Relaxed structures: Fm-3m Au(110) on I4/mcm BaTe2(112)

6 cells of Au(110) on 1 of BaTe2(112), with [1-1-1] along [11-1]; the film is strained by +1.2% and −4.8% in the plane and +3.0% along its normal. The learned potential PET-MAD placed the film on the substrate, for up to three pairs of terminations. DFT then relaxed up to 6 Å on each side of the interface, with the rest of the substrate held and the rest of the film rigid, and the same atoms of each slab alone.

The interface (Au48Ba14Te28), relaxed in r2SCAN+rVV10:
90
Lattice="6.7786 0 0 0 10.1912 0 0 0 48" pbc="T T F"
Te 5.68 7.645 6.97
Te 4.517 1.152 7.893
Te 4.516 3.946 7.894
Ba 1.087 5.148 8.038
Ba 1.089 10.141 8.041
Te 3.592 7.648 8.796
Te 1.753 2.55 10.346
Ba 4.125 0.016 11.286
Ba 4.123 5.083 11.285
Te 0.747 6.253 11.31
Te 0.749 9.028 11.312
Te 6.461 2.548 12.218
Te 4.729 7.643 13.737
Ba 0.291 0 14.658
Te 3.68 1.152 14.658
Te 3.68 3.944 14.658
Ba 0.291 5.096 14.658
Te 2.631 7.643 15.579
Te 0.899 2.548 17.098
Ba 3.239 0 18.019
Ba 3.239 5.096 18.019
Te 6.628 6.247 18.019
Te 6.628 9.04 18.019
Te 5.579 2.548 18.939
Te 3.847 7.643 20.458
Ba 6.187 0 21.379
Te 2.798 1.152 21.379
Te 2.798 3.944 21.379
Ba 6.187 5.096 21.379
Te 1.748 7.643 22.3
Te 0.017 2.548 23.819
Ba 2.407 0.002 24.66
Ba 2.398 5.088 24.709
Te 5.825 6.193 24.75
Te 5.81 9.001 24.767
Te 4.701 2.484 25.691
Te 3.103 7.71 26.956
Te 1.908 1.098 28.002
Te 1.672 3.873 28.121
Ba 5.081 5.043 28.189
Ba 5.311 10.176 28.218
Te 0.997 7.348 28.821
Au 2.789 0.75 30.563
Au 5.011 2.446 30.614
Au 0.489 4.087 30.604
Au 2.703 5.953 30.594
Au 5.002 7.549 30.653
Au 0.526 9.231 30.723
Au 4.963 4.997 31.933
Au 0.489 1.561 32.033
Au 5.001 10.092 32.02
Au 2.756 3.301 32.056
Au 0.454 6.64 32.179
Au 2.776 8.389 32.16
Au 2.746 0.752 33.537
Au 0.449 4.101 33.527
Au 4.992 2.434 33.615
Au 2.762 5.798 33.589
Au 0.463 9.24 33.618
Au 5.001 7.523 33.67
Au 0.488 1.582 35.083
Au 2.712 3.284 35.079
Au 5.005 4.956 35.071
Au 0.495 6.654 35.099
Au 2.724 8.386 35.103
Au 4.981 10.099 35.082
Au 2.733 0.734 36.59
Au 4.993 2.433 36.59
Au 0.474 4.131 36.59
Au 2.733 5.83 36.59
Au 4.993 7.528 36.59
Au 0.474 9.227 36.59
Au 0.474 1.584 38.068
Au 2.734 3.283 38.068
Au 4.993 4.981 38.068
Au 0.474 6.68 38.068
Au 2.734 8.379 38.068
Au 4.993 10.077 38.068
Au 2.731 0.729 39.661
Au 4.991 2.427 39.661
Au 0.472 4.126 39.661
Au 2.731 5.824 39.661
Au 4.991 7.523 39.661
Au 0.472 9.221 39.661
Au 0.473 1.577 41.016
Au 2.733 3.275 41.016
Au 4.992 4.974 41.016
Au 0.473 6.672 41.016
Au 2.733 8.371 41.016
Au 4.992 10.069 41.016

The strained slab of Fm-3m Au(110) alone (Au48), relaxed in r2SCAN+rVV10:
48
Lattice="6.7786 0 0 0 10.1912 0 0 0 24" pbc="T T F"
Au 2.733 0.728 6.851
Au 4.992 2.426 6.851
Au 0.473 4.125 6.851
Au 2.733 5.823 6.851
Au 4.992 7.522 6.851
Au 0.473 9.22 6.851
Au 0.473 1.577 8.194
Au 2.732 3.276 8.194
Au 4.992 4.974 8.194
Au 0.473 6.673 8.194
Au 2.732 8.371 8.194
Au 4.992 10.07 8.194
Au 2.732 0.729 9.773
Au 4.992 2.427 9.773
Au 0.473 4.126 9.773
Au 2.732 5.824 9.773
Au 4.992 7.523 9.773
Au 0.473 9.221 9.773
Au 0.473 1.579 11.24
Au 2.733 3.277 11.24
Au 4.992 4.976 11.24
Au 0.473 6.675 11.24
Au 2.733 8.373 11.24
Au 4.992 10.072 11.24
Au 2.733 0.731 12.761
Au 4.992 2.429 12.761
Au 0.473 4.128 12.761
Au 2.733 5.826 12.761
Au 4.992 7.525 12.761
Au 0.473 9.223 12.761
Au 0.474 1.581 14.24
Au 2.733 3.279 14.24
Au 4.993 4.978 14.24
Au 0.474 6.677 14.24
Au 2.733 8.375 14.24
Au 4.993 10.074 14.24
Au 2.731 0.725 15.833
Au 4.991 2.424 15.833
Au 0.471 4.122 15.833
Au 2.731 5.821 15.833
Au 4.991 7.519 15.833
Au 0.471 9.218 15.833
Au 0.473 1.573 17.187
Au 2.732 3.272 17.187
Au 4.992 4.97 17.187
Au 0.473 6.669 17.187
Au 2.732 8.367 17.187
Au 4.992 10.066 17.187
